Relaxed surfaces of GaCdSbS (Pca21)

Miller indices refer to the conventional cell with roughly a = 7.3 Å, b = 8.4 Å, c = 7.0 Å. A slab's termination, or an adsorbate's site, needn't be the most stable one. Unless it was free, the lattice is the bulk crystal's, which may come from another functional.

A (320) slab (20 Cd, 20 Ga, 20 S and 20 Sb atoms), relaxed in r2SCAN+rVV10:
80
Lattice="6.9728 0 0 0 28.9712 0 0 0 23.0915" pbc="T T F"
Sb 6.095 15.096 6.814
Sb 2.636 3.229 6.992
Sb 6.096 22.065 7.015
S 2.912 10.532 7.09
S 6.363 7.999 7.256
S 2.867 17.759 7.332
Sb 2.586 24.935 7.253
S 6.349 0.589 7.533
Cd 3.933 8.352 7.666
Ga 0.274 2.618 7.782
Cd 0.616 10.095 7.819
Ga 3.801 15.763 7.787
Ga 0.126 24.294 7.806
Cd 3.883 0.972 7.867
Cd 0.426 17.289 7.862
Ga 3.785 22.726 7.98
Ga 6.836 14.031 9.108
Sb 5.973 4.35 9.22
Ga 6.892 6.817 9.163
Cd 3.738 11.644 9.208
Ga 3.331 4.212 9.344
S 6.335 11.711 9.333
Sb 2.534 6.738 9.378
Sb 2.517 14.127 9.388
Cd 3.76 18.83 9.484
S 2.822 21.253 9.481
Cd 0.177 21.366 9.518
Ga 3.358 26.033 9.534
Sb 5.997 25.951 9.481
S 2.819 28.338 9.545
S 6.345 18.872 9.607
Cd 0.24 28.437 9.681
S 2.804 3.092 11.359
Sb 6.008 7.978 11.356
S 2.824 10.406 11.357
Cd 0.23 10.477 11.448
Sb 6.034 15.126 11.369
Cd 0.209 3.246 11.464
Ga 3.377 8.12 11.459
Ga 6.896 17.602 11.493
Cd 3.695 0.63 11.627
Ga 3.41 15.246 11.599
Cd 3.716 22.371 11.643
Ga 6.863 24.728 11.632
S 6.291 0.785 11.732
Sb 2.548 17.722 11.723
S 6.311 22.441 11.735
Sb 2.522 24.869 11.735
Cd 3.726 4.411 13.411
S 6.305 4.51 13.547
S 2.858 13.976 13.485
Ga 6.845 6.814 13.558
Sb 2.51 6.896 13.61
Cd 3.664 11.482 13.574
S 6.309 11.595 13.611
Cd 0.274 14.017 13.607
Sb 6.004 18.721 13.704
Sb 6.021 26.109 13.714
Ga 6.817 28.636 13.748
S 2.849 21.136 13.759
Cd 0.252 21.204 13.884
Ga 3.405 26.031 13.928
Sb 2.487 28.498 13.871
Ga 3.35 18.817 13.984
Ga 0.298 10.121 15.112
Cd 0.396 2.905 15.224
Cd 3.913 15.559 15.23
Ga 3.761 1.258 15.309
Ga 3.612 8.554 15.285
Ga 0.315 17.085 15.304
Cd 4.103 22.753 15.273
Cd 0.446 24.495 15.426
S 2.862 3.287 15.558
Sb 6.073 7.912 15.839
S 6.354 15.089 15.759
S 2.877 24.849 15.836
S 6.399 22.316 16.001
Sb 6.122 0.648 16.1
Sb 2.609 10.782 16.076
Sb 2.609 17.752 16.277
